Relaxed surfaces of Nb2MoSe (P4/nmm)

Miller indices refer to the conventional cell with roughly a = 3.3 Å, c = 13.1 Å. A slab's termination, or an adsorbate's site, needn't be the most stable one. Unless it was free, the lattice is the bulk crystal's, which may come from another functional.

A (001) slab (2 Mo, 4 Nb and 2 Se atoms), relaxed in PBEsol:
8
Lattice="3.2873 0 0 0 3.2873 0 0 0 25.1488" pbc="T T F"
Se 2.465 2.465 7.395
Nb 0.822 0.822 8.654
Mo 2.465 2.465 10.222
Nb 0.822 0.822 11.714
Nb 2.465 2.465 13.435
Mo 0.822 0.822 14.926
Nb 2.465 2.465 16.495
Se 0.822 0.822 17.754
